Relaxed point defects in SiB3 (Imma)

Each is one defect in a periodic cell, named by the atoms that it adds and removes. Nearby atoms may have rearranged, and its site needn't be the most stable one. Unless it was free, the lattice is the bulk crystal's, which may come from another functional.

One interstitial Si atom (B96Si33, charge +1, atomic moments summing to 0.5 μB), loosely relaxed in r2SCAN:
129
Lattice="8.3643 0 6.2055 -8.3643 0 6.2055 0 -12.5546 0" pbc="T T T"
Si 0.022 -10.605 0.04
Si -0.012 -8.208 0.02
B 0.003 -11.623 1.72
B -0.008 -7.192 1.712
B -0.003 -5.394 1.686
B -0.001 -0.87 1.683
B -1.463 -12.533 2.136
B 1.459 -12.536 2.145
B -1.471 -6.28 2.14
B 1.457 -6.286 2.14
Si -1.938 -3.131 2.703
Si 1.935 -3.133 2.708
B -0.927 -11.142 3.117
B 0.926 -11.136 3.126
Si 4.175 -10.556 3.106
Si 4.07 -8.197 3.102
B -0.944 -7.673 3.113
B 0.9 -7.676 3.117
B -0.936 -4.851 3.088
B 0.927 -4.857 3.09
Si -4.173 -4.338 3.122
Si 4.175 -4.332 3.118
Si -4.187 -1.963 3.106
Si 4.173 -1.944 3.123
B -0.931 -1.412 3.085
B 0.926 -1.411 3.088
Si -1.955 -9.416 3.355
Si 1.885 -9.384 3.497
B -1.474 -6.244 4.068
B 1.458 -6.246 4.066
B -1.465 -0.015 4.052
B 1.462 -0.02 4.068
B -0.005 -11.688 4.528
B -0.01 -7.133 4.518
B -0.007 -5.332 4.491
B -0.005 -0.931 4.492
B -4.234 -11.723 4.729
B 4.192 -11.689 4.775
B -4.192 -7.147 4.791
B 4.182 -7.135 4.791
B -4.186 -5.344 4.82
B 4.183 -5.334 4.817
B -4.189 -0.963 4.806
B 4.19 -0.932 4.813
B -5.651 -6.252 5.244
B -2.724 -6.256 5.247
B 2.717 -6.246 5.245
B 5.649 -6.248 5.239
B -5.659 -0.068 5.24
B -2.741 -0.031 5.192
B 2.722 -0.02 5.234
B 5.649 -0.016 5.255
Si -2.264 -9.389 5.713
Si -6.131 -9.404 5.806
Si 2.288 -9.388 5.803
Si 6.134 -9.419 5.96
B -3.339 -11.13 6.068
B -5.165 -11.158 6.151
B 3.258 -11.137 6.175
B 5.11 -11.143 6.191
Si 0.041 -10.555 6.199
Si 0.074 -8.197 6.207
B -5.119 -7.687 6.195
B -3.27 -7.691 6.194
B 3.271 -7.673 6.194
B 5.116 -7.677 6.193
B -5.114 -4.863 6.225
B -3.257 -4.866 6.226
B 3.253 -4.855 6.22
B 5.115 -4.855 6.218
Si 0.014 -4.331 6.19
Si 8.356 -1.962 6.199
Si -0.004 -1.944 6.183
B -5.096 -1.429 6.237
B -3.235 -1.419 6.212
B 3.254 -1.411 6.214
B 5.113 -1.413 6.222
Si -6.115 -3.145 6.617
Si -2.237 -3.145 6.602
Si 2.246 -3.132 6.588
Si 6.122 -3.133 6.602
B -2.748 -12.512 7.112
B -5.67 -12.549 7.155
B 2.721 -12.537 7.156
B 5.643 -12.534 7.172
B -5.654 -6.291 7.171
B -2.723 -6.303 7.174
B 2.722 -6.285 7.17
B 5.648 -6.282 7.166
B -4.234 -11.591 7.57
B 4.176 -11.623 7.584
B -4.195 -7.211 7.603
B 4.186 -7.194 7.597
B -4.186 -5.407 7.627
B 4.184 -5.395 7.622
B 4.179 -0.87 7.622
B -4.176 -0.846 7.637
Si -2.103 -10.579 7.774
B 0.05 -11.588 7.939
B 0.009 -7.21 7.914
B 0.002 -5.407 7.887
B -0.011 -0.845 7.874
B -1.462 -6.301 8.339
B 1.468 -6.292 8.345
B 1.485 -12.551 8.352
B -1.437 -12.509 8.403
Si -1.948 -3.143 8.913
Si 1.93 -3.145 8.906
Si 4.173 -10.605 9.265
Si 4.18 -8.209 9.29
B -0.916 -7.689 9.322
B 0.933 -7.686 9.321
B -0.927 -4.864 9.287
B 0.929 -4.863 9.291
B -0.951 -1.416 9.301
B 0.911 -1.43 9.272
B 0.985 -11.158 9.357
B -0.836 -11.124 9.445
Si 1.947 -9.405 9.706
Si -1.919 -9.383 9.809
B -1.464 -6.256 10.267
B 1.465 -6.252 10.272
B 1.479 -0.069 10.267
B -1.439 -0.027 10.321
B 0.004 -7.145 10.725
B 0 -5.343 10.695
B 0.008 -0.963 10.705
B 0.056 -11.722 10.781
Si 0.007 -4.337 12.394

One interstitial B atom (B97Si32, charge +1), loosely relaxed in r2SCAN:
129
Lattice="8.3643 0 6.2055 -8.3643 0 6.2055 0 -12.5546 0" pbc="T T T"
Si -0.007 -10.592 0.033
Si -0.012 -8.217 0.009
B -0.008 -11.624 1.718
B -0.024 -7.225 1.71
B -0.044 -5.429 1.674
B 0.004 -0.874 1.692
B -1.461 -12.545 2.145
B 1.461 -12.53 2.137
B -1.495 -6.321 2.129
B 1.432 -6.296 2.132
Si 1.877 -3.204 2.717
Si -1.93 -3.141 2.699
B -0.938 -11.149 3.123
B 0.921 -11.142 3.12
Si -4.148 -10.59 3.089
Si 4.142 -8.208 3.083
B -0.953 -7.704 3.114
B 0.91 -7.69 3.114
B -0.971 -4.892 3.076
B 0.857 -4.866 3.068
Si -4.155 -4.343 3.115
Si 4.049 -4.278 3.117
Si -4.165 -1.944 3.118
B -0.919 -1.424 3.092
B 0.95 -1.425 3.094
Si -1.94 -9.424 3.511
Si 1.912 -9.418 3.509
B -1.493 -6.274 4.066
B 1.434 -6.251 4.057
B -1.461 -0.03 4.07
B 1.463 -0.015 4.074
B -0.005 -11.688 4.523
B -0.022 -7.155 4.516
B -0.036 -5.353 4.481
B 0.004 -0.935 4.495
B -4.164 -11.669 4.781
B 4.189 -11.679 4.789
B -4.197 -7.146 4.787
B 4.159 -7.136 4.775
B -4.193 -5.341 4.815
B 4.158 -5.327 4.801
B -4.186 -0.928 4.812
B 4.132 -0.917 4.843
B -5.626 -12.538 5.233
B -5.658 -6.251 5.236
B -2.736 -6.263 5.246
B 2.696 -6.246 5.234
B 5.626 -6.248 5.224
B -2.717 -0.024 5.24
B 2.706 -12.545 5.266
B 5.627 -0.042 5.272
Si -6.117 -9.407 5.799
Si -2.257 -9.406 5.81
Si 2.248 -9.409 5.808
Si 6.111 -9.407 5.805
B -5.095 -11.118 6.184
B -3.238 -11.133 6.191
B 3.275 -11.118 6.192
B 5.133 -11.132 6.193
Si -0.013 -10.593 6.206
Si -0.011 -8.209 6.222
B -5.129 -7.681 6.19
B -3.272 -7.684 6.197
B 3.232 -7.679 6.182
B 5.09 -7.685 6.172
B -5.127 -4.858 6.215
B -3.27 -4.865 6.222
B 3.242 -4.862 6.216
B 5.098 -4.862 6.208
Si -0.001 -4.355 6.183
Si -8.344 -1.966 6.212
Si 0.012 -1.964 6.182
B -5.145 -1.396 6.203
B -3.285 -1.413 6.223
B 3.231 -1.392 6.243
B 5.088 -1.418 6.229
Si -6.124 -3.138 6.632
Si -2.269 -3.132 6.567
Si 2.255 -3.132 6.603
Si 6.099 -3.136 6.598
B -2.745 -12.553 7.147
B -5.666 -12.504 7.144
B 2.739 -12.495 7.177
B 5.651 -12.538 7.179
B -5.669 -6.287 7.165
B -2.738 -6.288 7.177
B 2.708 -6.292 7.169
B 5.627 -6.304 7.154
B -4.185 -11.614 7.594
B 4.203 -11.603 7.601
B -4.204 -7.199 7.596
B 4.168 -7.21 7.584
B -4.208 -5.392 7.628
B 4.175 -5.405 7.615
B -4.247 -0.851 7.598
B 4.181 -0.859 7.633
B 0.012 -11.618 7.911
B -0.007 -7.202 7.917
B 0.004 -5.404 7.887
B 0.096 -0.861 7.865
B 1.503 -12.492 8.343
B -1.472 -6.285 8.344
B 1.46 -6.296 8.344
B -1.432 0 8.329
Si -2.085 -3.288 8.889
Si 1.977 -3.161 8.915
B -0.93 -11.137 9.328
B 0.913 -11.113 9.325
Si -4.198 -10.599 9.295
Si 4.179 -8.209 9.287
B -0.938 -7.685 9.319
B 0.92 -7.684 9.322
B -0.899 -4.857 9.296
B 0.931 -4.86 9.294
Si -4.12 -1.833 9.321
B -0.669 -1.472 9.296
B 1.061 -1.391 9.293
B -2.247 -1.316 9.329
Si -1.947 -9.41 9.695
Si 1.927 -9.399 9.699
B 1.509 -12.531 10.27
B 1.457 -6.257 10.27
B -1.471 -6.249 10.268
B -1.42 -0.045 10.295
B 0.021 -11.68 10.74
B -0.009 -7.146 10.724
B 0.001 -5.345 10.699
B 0.115 -0.925 10.732
Si -0.01 -4.352 12.394

One interstitial B atom (B97Si32, charge +3), loosely relaxed in r2SCAN:
129
Lattice="8.3643 0 6.2055 -8.3643 0 6.2055 0 -12.5546 0" pbc="T T T"
Si -0.013 -10.602 0.014
Si -0.015 -8.21 0.018
B 0.001 -11.619 1.707
B 0.001 -7.209 1.714
B 0.014 -5.401 1.681
B -0.002 -0.869 1.682
B -1.462 -12.532 2.137
B 1.459 -12.533 2.147
B -1.457 -6.284 2.139
B 1.47 -6.308 2.132
Si -1.922 -3.135 2.7
Si 1.906 -3.121 2.668
B -0.923 -11.138 3.116
B 0.93 -11.139 3.116
Si 4.182 -10.591 3.105
B -0.929 -7.681 3.119
B 0.927 -7.693 3.117
B -0.918 -4.854 3.089
B 0.949 -4.882 3.086
Si 4.096 -4.409 3.121
Si -4.161 -4.342 3.122
Si -4.169 -1.96 3.102
B -0.929 -1.414 3.088
B 0.921 -1.406 3.087
Si 4.144 -2.01 3.184
Si -1.923 -9.412 3.479
Si 1.925 -9.419 3.501
B 1.472 -6.27 4.068
B -1.456 -6.243 4.074
B -1.453 -0.019 4.06
B 1.467 -0.02 4.066
B 0.005 -11.684 4.519
B 0.002 -7.149 4.523
B 0.015 -5.341 4.487
B 0.004 -0.933 4.494
B -4.182 -11.677 4.776
B 4.187 -11.681 4.786
B 4.182 -7.156 4.788
B -4.174 -7.136 4.783
B 4.17 -5.353 4.83
B -4.18 -5.331 4.82
B -4.194 -0.929 4.79
B 4.186 -0.915 4.821
B -5.642 -6.255 5.24
B 5.646 -6.254 5.232
B -2.71 -6.239 5.248
B -5.647 -0.02 5.242
B -2.719 -0.007 5.208
B 2.719 -0.015 5.24
B 5.647 -0.025 5.249
B 2.717 -6.272 5.252
Si -6.116 -9.409 5.803
Si -2.234 -9.393 5.782
Si 2.263 -9.419 5.803
Si 6.115 -9.419 5.81
B -5.103 -11.124 6.19
B -3.253 -11.099 6.164
B 3.257 -11.142 6.19
B 5.115 -11.138 6.19
Si 0.021 -10.613 6.208
Si 0.015 -8.218 6.225
B -5.103 -7.692 6.181
B -3.247 -7.68 6.184
B 3.262 -7.699 6.198
B 5.121 -7.689 6.187
B -5.117 -4.864 6.222
B -3.276 -4.854 6.243
B 3.248 -4.881 6.23
B 5.114 -4.861 6.217
Si 0.143 -4.362 6.188
Si 0.075 -1.973 6.178
Si 8.339 -1.962 6.205
B -5.134 -1.424 6.204
B -3.26 -1.42 6.179
B 3.259 -1.409 6.218
B 5.115 -1.414 6.225
Si -2.185 -3.147 6.536
Si -6.126 -3.147 6.575
Si 2.279 -3.132 6.622
Si 6.111 -3.138 6.601
B -2.733 -12.49 7.103
B -5.663 -12.517 7.171
B 2.723 -12.531 7.169
B 5.648 -12.534 7.173
B -5.648 -6.305 7.161
B -2.714 -6.294 7.167
B 2.73 -6.31 7.182
B 5.656 -6.291 7.165
B -4.184 -11.587 7.599
B 4.186 -11.619 7.596
B -4.178 -7.215 7.589
B 4.198 -7.214 7.594
B -4.19 -5.419 7.622
B 4.19 -5.408 7.627
B 4.184 -0.868 7.625
B -4.214 -0.841 7.607
B -0.017 -11.656 7.891
B 0.011 -7.217 7.917
B 0.03 -5.419 7.878
B -2.592 -1.489 7.897
B 0.049 -0.907 7.888
B 1.47 -12.541 8.345
B -1.455 -6.298 8.328
B 1.48 -6.31 8.354
B -1.441 -0.055 8.377
Si 1.96 -3.15 8.917
Si -1.981 -3.159 9.001
B -0.955 -11.156 9.327
B 0.899 -11.147 9.308
Si 4.196 -10.592 9.283
Si -4.195 -8.211 9.286
Si 4.195 -8.209 9.292
B -0.927 -7.692 9.318
B 0.926 -7.691 9.331
B -0.884 -4.9 9.263
B 0.948 -4.866 9.292
B -0.901 -1.44 9.312
B 0.964 -1.43 9.303
Si -1.931 -9.414 9.711
Si 1.917 -9.426 9.698
B -1.467 -6.252 10.261
B 1.467 -6.26 10.277
B -1.454 -0.026 10.304
B 1.46 -0.026 10.271
B -0.001 -11.686 10.729
B -0.004 -7.144 10.729
B 0.004 -5.338 10.695
B 0.006 -0.941 10.72
Si -0.005 -4.333 12.391

One interstitial B atom (B97Si32, charge -1), loosely relaxed in r2SCAN:
129
Lattice="8.3643 0 6.2055 -8.3643 0 6.2055 0 -12.5546 0" pbc="T T T"
B -0.058 -11.604 1.701
B 0.008 -7.214 1.69
B 0.005 -5.404 1.677
B -0.035 -0.861 1.681
B 1.432 -12.522 2.111
B -1.457 -6.289 2.122
B 1.466 -6.284 2.133
B -1.485 -12.535 2.181
Si -1.928 -3.142 2.725
Si 1.919 -3.132 2.691
B 0.91 -11.141 3.097
B -0.934 -7.68 3.106
B 0.907 -7.671 3.117
B -0.921 -4.86 3.08
B 0.932 -4.863 3.085
Si -4.176 -4.309 3.104
Si 4.174 -1.972 3.096
Si -4.187 -1.933 3.14
B -0.946 -1.408 3.105
B 0.905 -1.413 3.065
B -0.939 -11.132 3.151
Si 1.895 -9.399 3.423
Si -1.947 -9.397 3.544
B 1.456 -0.041 4.03
B 1.454 -6.252 4.072
B -1.463 -6.245 4.052
B -1.456 -0.005 4.105
B 0.03 -11.67 4.54
B -0.014 -7.158 4.535
B -0.002 -5.344 4.489
B 0.001 -0.931 4.494
B 4.182 -11.883 4.804
B -4.181 -11.649 4.805
B -4.186 -7.077 4.754
B 4.182 -7.107 4.776
B -4.182 -5.292 4.802
B 4.182 -5.324 4.813
B 4.181 -1.037 4.829
B -4.182 -0.894 4.83
B 4.178 -10.278 5.151
B -5.648 -6.209 5.225
B -2.72 -6.213 5.22
B 2.713 -6.237 5.241
B 5.652 -6.238 5.241
B 2.684 -0.143 5.241
B 5.678 -0.142 5.239
B -5.647 -12.536 5.267
B -2.719 -12.539 5.268
Si 2.406 -9.389 5.687
Si 5.955 -9.395 5.685
Si -6.065 -9.333 5.849
Si -2.305 -9.335 5.849
B -3.299 -7.641 6.148
B 3.121 -11.231 6.16
B 5.243 -11.231 6.161
B -5.113 -11.09 6.216
B -3.253 -11.09 6.218
Si 0.329 -10.572 6.217
Si 8.043 -10.576 6.217
Si -8.179 -8.287 6.225
Si -0.196 -8.286 6.224
B 3.264 -7.66 6.181
B 5.102 -7.66 6.18
B -5.076 -7.633 6.15
B 3.255 -4.856 6.221
B 5.111 -4.856 6.221
B -5.114 -4.819 6.206
B -3.246 -4.823 6.203
Si -0.013 -4.33 6.184
Si 0.014 -1.943 6.189
Si 8.335 -1.942 6.19
B 3.225 -1.475 6.247
B 5.134 -1.476 6.247
B -5.114 -1.382 6.231
B -3.255 -1.383 6.232
Si 2.229 -3.169 6.629
Si 6.132 -3.169 6.635
Si -6.119 -3.107 6.592
Si -2.24 -3.108 6.593
B -5.648 -6.259 7.146
B -2.717 -6.262 7.147
B -5.654 -12.505 7.172
B -2.713 -12.508 7.175
B 2.717 -6.287 7.162
B 5.648 -6.287 7.161
B 2.725 -0.032 7.197
B 5.635 -0.034 7.2
B -4.183 -11.619 7.626
B 4.181 -11.624 7.57
B 4.183 -7.204 7.583
B -4.183 -7.149 7.557
B -4.18 -5.367 7.6
B 4.183 -5.399 7.618
B 4.179 -0.908 7.63
B -4.185 -0.846 7.638
B 0.055 -11.604 7.905
B -0.007 -7.214 7.894
B -0.002 -5.405 7.882
B 0.031 -0.862 7.886
B -1.435 -12.521 8.318
B -1.464 -6.285 8.336
B 1.458 -6.292 8.329
B 1.481 -12.537 8.383
Si -1.917 -3.13 8.897
Si 1.933 -3.144 8.939
B -0.911 -11.141 9.303
Si 4.188 -10.587 9.281
Si -4.176 -10.471 9.281
Si 4.174 -8.198 9.285
Si -4.187 -8.129 9.251
B -0.908 -7.668 9.319
B 0.931 -7.68 9.312
B -0.928 -4.861 9.289
B 0.923 -4.864 9.288
Si -4.174 -4.334 9.311
B -0.908 -1.413 9.272
B 0.943 -1.409 9.309
B 0.937 -11.132 9.354
Si -1.899 -9.395 9.627
Si 1.945 -9.4 9.751
B -1.457 -0.04 10.235
B -1.454 -6.25 10.277
B 1.462 -6.245 10.259
B 1.455 -0.006 10.309
B -0.03 -11.67 10.745
B 0.011 -7.159 10.74
B 0.002 -5.344 10.695
B -0.002 -0.93 10.7
Si 0.026 -4.33 12.39

One interstitial B atom (B97Si32, charge -3), loosely relaxed in r2SCAN:
129
Lattice="8.3643 0 6.2055 -8.3643 0 6.2055 0 -12.5546 0" pbc="T T T"
Si 0.021 -10.613 0.016
B -0.025 -11.593 1.725
B -0.035 -7.249 1.716
B -0.093 -5.471 1.655
B -0.088 -0.815 1.661
B 1.422 -12.551 2.138
B 1.413 -6.291 2.132
B -1.503 -12.469 2.17
B -1.513 -6.366 2.153
Si 1.624 -3.154 2.688
Si -1.986 -3.138 2.72
B 0.765 -4.869 3.019
B 0.774 -1.428 3.022
B 0.931 -11.151 3.124
B -0.935 -11.114 3.148
Si -4.17 -10.61 3.117
B -0.955 -7.72 3.134
B 0.914 -7.694 3.119
B -1.011 -4.916 3.069
B -1.005 -1.367 3.078
Si 4.262 -4.365 3.195
Si 4.251 -1.903 3.219
Si -1.952 -9.422 3.544
Si 1.933 -9.42 3.497
B 1.44 -6.234 4.036
B 2.973 -3.139 3.972
B 1.457 -0.053 4.043
B -1.485 -12.549 4.088
B -1.498 -6.289 4.078
B 0.006 -11.69 4.528
B -0.012 -7.151 4.52
B -0.047 -5.355 4.474
B -0.034 -0.932 4.48
B -4.182 -11.693 4.814
B 4.231 -11.627 4.813
B 4.213 -7.202 4.805
B -4.192 -7.146 4.808
B 4.27 -5.438 4.825
B -4.189 -5.336 4.831
B -4.179 -0.949 4.842
B 4.289 -0.83 4.84
B 2.74 -6.262 5.216
B 2.758 -0.014 5.221
B 5.708 -12.502 5.298
B -5.647 -6.252 5.257
B -2.736 -6.267 5.264
B 5.688 -6.327 5.278
B -5.636 -0.033 5.262
B -2.724 -0.016 5.274
Si -6.121 -9.419 5.832
Si -2.256 -9.42 5.84
Si 2.235 -9.416 5.796
Si 6.149 -9.414 5.82
Si 2.449 -3.124 5.965
B -5.116 -11.152 6.214
B -3.259 -11.15 6.219
B 3.253 -11.121 6.19
B 5.138 -11.098 6.23
Si 0.024 -10.612 6.227
Si -0.011 -8.223 6.221
Si 8.349 -8.226 6.212
B -5.127 -7.685 6.211
B -3.27 -7.694 6.211
B 3.239 -7.705 6.184
B 5.122 -7.735 6.217
B -5.116 -4.857 6.248
B -3.261 -4.862 6.243
B 3.311 -4.92 6.226
B 5.127 -4.909 6.236
Si 0.041 -4.318 6.167
Si 0.024 -1.97 6.173
B 3.328 -1.351 6.236
B 5.138 -1.365 6.249
B -5.109 -1.425 6.256
B -3.256 -1.422 6.256
Si -6.144 -3.141 6.623
Si 6.111 -3.141 6.589
Si -2.243 -3.145 6.653
B -5.657 -12.551 7.191
B -2.72 -12.54 7.192
B 2.74 -12.513 7.169
B 5.645 -12.477 7.202
B 5.632 -6.354 7.188
B -5.665 -6.287 7.183
B -2.727 -6.296 7.183
B 2.729 -6.315 7.165
B -4.189 -11.637 7.622
B 4.181 -11.578 7.612
B 4.171 -7.254 7.603
B -4.196 -7.199 7.615
B 4.187 -5.444 7.641
B -4.189 -5.392 7.66
B -4.185 -0.891 7.673
B 4.193 -0.829 7.651
B 0.017 -11.62 7.925
B 0.011 -7.215 7.918
B 0.03 -5.41 7.871
B 0.03 -0.868 7.875
B 1.485 -12.527 8.339
B -1.449 -6.291 8.346
B 1.478 -6.31 8.338
B -1.442 -12.54 8.354
Si 1.962 -3.144 8.747
Si -1.909 -3.139 8.953
B -0.899 -11.142 9.334
B 0.964 -11.148 9.327
Si -4.143 -10.601 9.303
Si -4.182 -8.231 9.299
Si 4.162 -8.225 9.315
B -0.916 -7.691 9.322
B 0.951 -7.694 9.323
B 0.966 -4.856 9.272
B -0.887 -4.849 9.277
Si 4.12 -4.326 9.322
Si 4.115 -1.955 9.333
B -0.884 -1.426 9.283
B 0.969 -1.426 9.267
Si -1.911 -9.418 9.712
Si 1.946 -9.419 9.724
B -1.436 -6.267 10.272
B 1.483 -6.251 10.263
B -1.421 -0.01 10.288
B 1.494 -0.037 10.268
B 0.04 -11.691 10.728
B 0.024 -7.148 10.721
B 0.022 -5.338 10.681
B 0.032 -0.945 10.686
Si -0.012 -4.339 12.387
Si -0.023 -1.944 12.392

One interstitial B atom (B97Si32, charge +2, atomic moments summing to 0.6 μB), loosely relaxed in r2SCAN:
129
Lattice="8.3643 0 6.2055 -8.3643 0 6.2055 0 -12.5546 0" pbc="T T T"
Si -0.01 -10.601 0.015
Si -0.014 -8.214 0.014
Si -0.002 -1.956 0.002
B -0.005 -11.622 1.709
B -0.007 -7.215 1.712
B -0.007 -5.413 1.677
B 0 -0.874 1.687
B -1.461 -12.54 2.143
B 1.457 -12.531 2.135
B -1.469 -6.299 2.137
B 1.457 -6.303 2.132
Si 1.918 -3.156 2.706
Si -1.922 -3.139 2.692
B -0.925 -11.145 3.12
B 0.93 -11.14 3.112
Si 4.181 -10.592 3.101
B -0.935 -7.69 3.118
B 0.923 -7.691 3.116
B -0.933 -4.869 3.083
B 0.915 -4.872 3.076
Si -4.16 -4.342 3.121
Si 4.126 -4.348 3.119
Si -4.169 -1.96 3.102
Si 4.195 -1.936 3.138
B -0.919 -1.421 3.092
B 0.941 -1.417 3.084
Si -1.925 -9.419 3.496
Si 1.922 -9.417 3.502
B -1.466 -6.254 4.073
B 1.461 -6.261 4.061
B -1.447 -0.028 4.068
B 1.476 -0.019 4.058
B 0.012 -11.688 4.519
B -0.003 -7.152 4.52
B -0.001 -5.346 4.482
B 0.018 -0.936 4.491
B -4.168 -11.679 4.774
B 4.199 -11.678 4.786
B -4.177 -7.135 4.785
B 4.179 -7.146 4.781
B -4.18 -5.329 4.823
B 4.172 -5.34 4.819
B -4.194 -0.932 4.795
B 4.2 -0.911 4.811
B -5.644 -6.251 5.24
B 2.714 -6.263 5.241
B 5.643 -6.251 5.226
B -5.64 -0.001 5.227
B -2.715 -0.015 5.222
B 2.729 -0.011 5.234
B -2.715 -6.243 5.251
B 5.66 -0.027 5.254
Si -6.117 -9.404 5.796
Si -2.234 -9.396 5.806
Si 2.26 -9.419 5.802
Si 6.114 -9.416 5.793
B -5.102 -11.118 6.179
B -3.245 -11.111 6.175
B 3.265 -11.139 6.187
B 5.124 -11.139 6.192
Si 0.014 -10.617 6.21
Si 0.014 -8.224 6.222
B -5.109 -7.687 6.183
B -3.253 -7.68 6.188
B 3.257 -7.694 6.188
B 5.115 -7.688 6.178
B -5.118 -4.861 6.225
B 3.25 -4.879 6.226
B 5.112 -4.863 6.217
Si 0.118 -4.37 6.188
Si 0.063 -1.963 6.18
B -5.151 -1.413 6.198
B -3.27 -1.424 6.197
B 3.265 -1.406 6.209
B 5.117 -1.414 6.222
B -3.276 -4.855 6.251
Si -6.129 -3.147 6.6
Si -2.197 -3.139 6.555
Si 2.283 -3.13 6.614
Si 6.111 -3.138 6.611
B -5.684 -12.501 7.136
B -2.748 -12.507 7.117
B 2.727 -12.527 7.162
B 5.65 -12.538 7.175
B -5.652 -6.299 7.164
B -2.719 -6.292 7.171
B 2.726 -6.31 7.175
B 5.648 -6.298 7.162
B -4.198 -11.592 7.596
B 4.19 -11.619 7.594
B -4.185 -7.209 7.591
B 4.192 -7.217 7.588
B -4.194 -5.411 7.632
B 4.187 -5.411 7.624
B 4.184 -0.868 7.622
B -4.272 -0.846 7.617
B -0.025 -11.663 7.894
B 0.011 -7.221 7.915
B 0.029 -5.425 7.878
B -2.62 -1.491 7.946
B 0.052 -0.911 7.896
B 1.474 -12.533 8.34
B -1.454 -6.301 8.33
B 1.479 -6.313 8.349
B -1.441 -0.075 8.402
Si 1.959 -3.151 8.918
Si -1.962 -3.156 9.026
B -0.957 -11.167 9.331
B 0.902 -11.143 9.302
Si 4.203 -10.594 9.283
Si -4.198 -8.21 9.286
Si 4.19 -8.21 9.29
B -0.926 -7.697 9.316
B 0.929 -7.694 9.327
B -0.887 -4.888 9.256
B 0.948 -4.872 9.287
B -0.86 -1.469 9.337
B 0.982 -1.419 9.306
Si -1.934 -9.42 9.704
Si 1.921 -9.423 9.693
B -1.464 -6.253 10.256
B 1.468 -6.262 10.274
B -1.435 -0.039 10.312
B 1.478 -0.008 10.259
B 0.01 -11.685 10.728
B -0.002 -7.146 10.724
B 0.006 -5.341 10.687
B 0.04 -0.934 10.725
Si -0.006 -4.344 12.388

One interstitial B atom (B97Si32, charge -2, atomic moments summing to 0.5 μB), loosely relaxed in r2SCAN:
129
Lattice="8.3643 0 6.2055 -8.3643 0 6.2055 0 -12.5546 0" pbc="T T T"
Si 0.019 -10.612 0.013
Si 0.001 -8.224 0.01
B -0.028 -11.593 1.72
B -0.031 -7.244 1.718
B -0.086 -5.465 1.66
B -0.089 -0.816 1.661
B 1.419 -12.55 2.138
B 1.417 -6.288 2.137
B -1.507 -12.469 2.161
B -1.507 -6.362 2.154
Si -1.971 -3.138 2.696
Si 1.62 -3.142 2.74
B 0.772 -4.868 3.03
B 0.767 -1.421 3.028
B -0.942 -11.113 3.14
B 0.924 -11.148 3.121
Si -4.18 -10.612 3.112
B -0.95 -7.718 3.134
B 0.917 -7.692 3.121
B -1.006 -4.916 3.072
B -1.009 -1.362 3.076
Si 4.283 -4.37 3.207
Si 4.266 -1.9 3.204
Si -1.955 -9.418 3.535
Si 1.928 -9.419 3.495
B 1.445 -6.237 4.042
B 3.004 -3.135 3.994
B 1.449 -0.049 4.041
B -1.492 -12.543 4.082
B -1.496 -6.289 4.08
B -0.002 -11.684 4.525
B -0.011 -7.153 4.523
B -0.046 -5.359 4.476
B -0.045 -0.923 4.478
B -4.188 -11.693 4.809
B 4.225 -11.634 4.805
B 4.221 -7.203 4.805
B -4.193 -7.143 4.809
B 4.279 -5.442 4.829
B -4.188 -5.329 4.837
B -4.183 -0.951 4.839
B 4.281 -0.839 4.832
B 2.747 -6.271 5.215
B 2.751 -0.013 5.214
B 5.701 -12.509 5.291
B -2.735 -6.266 5.265
B 5.696 -6.329 5.285
B -5.645 -6.246 5.257
B -5.641 -0.035 5.258
B -2.73 -0.014 5.269
Si -6.118 -9.416 5.823
Si -2.264 -9.417 5.837
Si 2.239 -9.417 5.797
Si 6.147 -9.419 5.819
Si 2.389 -3.141 6.039
B -5.122 -11.152 6.21
B -3.265 -11.146 6.214
B 3.251 -11.125 6.184
B 5.131 -11.103 6.222
Si 0.016 -10.61 6.223
Si -0.011 -8.226 6.222
B -5.127 -7.68 6.211
B -3.271 -7.691 6.212
B 3.249 -7.712 6.185
B 5.127 -7.738 6.22
B -3.259 -4.862 6.248
B 3.315 -4.926 6.225
B 5.135 -4.911 6.238
Si 0.012 -4.326 6.168
Si -0.004 -1.956 6.169
Si 8.34 -1.944 6.187
B 3.317 -1.357 6.224
B 5.136 -1.372 6.24
B -5.116 -4.851 6.255
B -5.113 -1.428 6.255
B -3.257 -1.418 6.251
Si 6.111 -3.142 6.601
Si -6.135 -3.138 6.666
Si -2.247 -3.143 6.654
B -5.661 -12.551 7.19
B -2.723 -12.536 7.188
B 2.734 -12.516 7.162
B 5.64 -12.482 7.194
B 5.639 -6.355 7.191
B -5.664 -6.283 7.188
B -2.727 -6.297 7.188
B 2.734 -6.322 7.164
B -4.194 -11.633 7.617
B 4.176 -11.584 7.605
B 4.175 -7.255 7.605
B -4.197 -7.199 7.616
B 4.192 -5.448 7.64
B 4.19 -0.835 7.64
B -4.189 -5.391 7.665
B -4.186 -0.886 7.666
B 0.015 -11.618 7.92
B 0.012 -7.218 7.917
B 0.024 -5.415 7.869
B 0.023 -0.866 7.871
B 1.483 -12.525 8.332
B 1.48 -6.314 8.332
B -1.447 -12.537 8.353
B -1.45 -6.295 8.351
Si 1.972 -3.143 8.774
Si -1.906 -3.139 8.958
B -0.902 -11.143 9.33
B 0.961 -11.146 9.323
Si -4.155 -10.602 9.299
Si -4.177 -8.232 9.298
Si 4.166 -8.227 9.318
B -0.91 -7.69 9.326
B 0.953 -7.693 9.323
B -0.886 -4.851 9.276
B 0.964 -4.863 9.254
Si 4.162 -4.335 9.32
Si 4.154 -1.946 9.322
B -0.887 -1.426 9.28
B 0.963 -1.421 9.253
Si -1.906 -9.417 9.715
Si 1.945 -9.419 9.724
B -1.429 -6.264 10.278
B 1.488 -6.25 10.259
B -1.424 -0.014 10.283
B 1.493 -0.035 10.26
B 0.039 -11.694 10.724
B 0.032 -7.143 10.722
B 0.033 -5.329 10.678
B 0.035 -0.952 10.68
Si -0.006 -4.337 12.39
